Relaxed surfaces of TeSeMg2 (I-42d)

Miller indices refer to the conventional cell with roughly a = 6.2 Å, c = 12.3 Å. A slab's termination, or an adsorbate's site, needn't be the most stable one. Unless it was free, the lattice is the bulk crystal's, which may come from another functional.

A (110) slab (12 Mg, 6 Se and 6 Te atoms), relaxed in r2SCAN+rVV10:
24
Lattice="7.5547 0 0 -2.4829 7.135 0 0 0 25.5016" pbc="T T F"
Te 2.584 3.516 7.031
Se 0.012 0.004 7.189
Mg 2.869 6.126 7.681
Mg 0.218 2.415 7.814
Mg -1.353 6.192 9.262
Mg 3.762 2.848 9.446
Se 6.25 3.613 9.473
Te 3.69 0.068 9.555
Te 7.488 0.045 11.615
Mg -0.003 2.833 11.581
Se 2.469 3.614 11.585
Mg 2.414 6.188 11.853
Mg 3.656 2.62 13.648
Se 3.711 0.046 13.916
Te 6.247 3.612 13.887
Mg -1.244 6.401 13.92
Te 2.448 3.636 15.946
Se 7.491 0.046 16.029
Mg 2.521 6.416 16.056
Mg -0.112 2.624 16.239
Mg -1.024 5.983 17.687
Mg 4.11 2.559 17.82
Se -1.229 3.571 18.312
Te 1.342 7.083 18.471

A (102) slab (20 Mg, 10 Se and 10 Te atoms), relaxed in r2SCAN+rVV10:
40
Lattice="6.19 0 0 0 17.4621 0 0 0 23.2894" pbc="T T F"
Te 6.189 13.03 6.965
Te 0.062 17.435 6.984
Se 0.053 4.414 7.288
Se 6.187 8.746 7.268
Mg 5.007 2.286 7.64
Mg 4.814 15.254 7.693
Mg 5.094 6.566 7.77
Mg 4.899 10.805 7.82
Mg 1.545 13.079 9.271
Mg 1.419 8.849 9.367
Se 2.977 15.244 9.441
Mg 1.415 17.318 9.403
Te 2.991 2.15 9.475
Mg 1.296 4.356 9.502
Te 2.977 6.558 9.498
Se 2.964 10.918 9.462
Mg 4.532 15.374 11.507
Mg 4.724 2.16 11.645
Mg 4.337 10.891 11.645
Te 6.097 13.063 11.555
Se 6.117 17.433 11.559
Se 6.117 4.349 11.73
Te 6.097 8.719 11.735
Mg 4.532 6.408 11.783
Te 2.991 2.17 13.814
Se 2.977 6.538 13.848
Se 2.964 10.864 13.827
Te 2.977 15.224 13.792
Mg 1.296 17.426 13.787
Mg 1.415 4.463 13.886
Mg 1.419 12.933 13.922
Mg 1.545 8.703 14.019
Mg 4.899 10.976 15.469
Mg 5.094 15.216 15.519
Mg 5.007 2.033 15.649
Mg 4.814 6.528 15.597
Se 6.187 13.036 16.021
Se 0.053 17.368 16.001
Te 0.062 4.346 16.306
Te 6.189 8.752 16.324

A (101) slab (24 Mg, 12 Se and 12 Te atoms), relaxed in r2SCAN+rVV10 with the first 22 atoms held:
48
Lattice="7.5547 0 0 -2.4829 11.2934 0 0 0 30.912" pbc="T T F"
Mg 0.056 1.671 11.848
Mg 2.592 7.318 11.848
Te 5.019 1.139 12.691
Te 0 6.786 12.691
Mg 3.833 3.553 13.382
Mg -1.185 9.2 13.382
Te 1.241 2.835 14.073
Te 3.777 8.482 14.073
Mg -0.083 5.126 14.916
Mg 2.453 10.773 14.916
Se 5.019 4.532 15.456
Se 0 10.178 15.456
Mg 1.159 0.991 16.147
Mg 3.695 6.637 16.147
Se 6.26 0.581 16.839
Se 1.241 6.228 16.839
Mg 5.075 2.81 17.379
Mg 0.056 8.457 17.379
Te 2.483 2.278 18.221
Te 5.019 7.924 18.221
Mg 1.297 4.692 18.913
Mg 3.833 10.339 18.913
Te -2.231 10.908 7.193
Te 3.802 1.586 8.32
Te 5.754 6.953 8.254
Mg 3.839 8.914 8.256
Mg 6.528 1.652 8.394
Mg -0.691 9.349 9.035
Mg 2.619 3.556 9.709
Se 1.868 8.887 9.813
Se 0.078 3.396 9.923
Mg 6.213 5.558 10.543
Mg 1.237 11.275 10.603
Se 3.782 5.084 11.347
Se -1.214 10.727 11.29
Te 6.326 3.722 19.69
Te 1.237 9.577 19.682
Mg 5.226 6.222 20.36
Mg 2.165 0.504 20.48
Se 2.714 5.6 20.832
Mg 3.874 3.347 20.977
Se 4.869 11.111 21.101
Mg 1.334 7.603 21.854
Mg 2.518 11.055 22.23
Se -1.058 6.986 22.379
Se 3.271 1.526 22.494
Mg 5.033 8.956 22.546
Te 2.676 8.909 23.876

A (112) slab (12 Mg, 6 Se and 6 Te atoms), relaxed in r2SCAN+rVV10 with the first 12 atoms held:
24
Lattice="7.5547 0 0 0 8.754 0 0 0 25.0226" pbc="T T F"
Mg 1.297 2.308 10.728
Mg 5.075 8.634 10.728
Mg 4.936 4.497 10.922
Mg 1.159 6.446 10.922
Te 2.483 0 11.717
Te 6.26 2.188 11.717
Se 2.483 4.377 11.717
Se 6.26 6.565 11.717
Mg 2.539 4.257 14.295
Mg 6.316 6.685 14.295
Mg 2.4 0.12 14.49
Mg 6.178 2.069 14.49
Mg 3.757 6.565 7.952
Se 5.081 0.014 8.144
Mg 0.133 0.112 8.054
Mg 3.692 2.186 8.058
Te 1.093 6.376 8.097
Se 1.226 2.32 8.177
Te 5.28 4.358 8.152
Se 3.73 2.181 15.213
Se 7.53 8.665 15.425
Te 7.495 4.41 15.468
Te 3.722 6.57 15.525
Mg 1.173 6.631 16.343
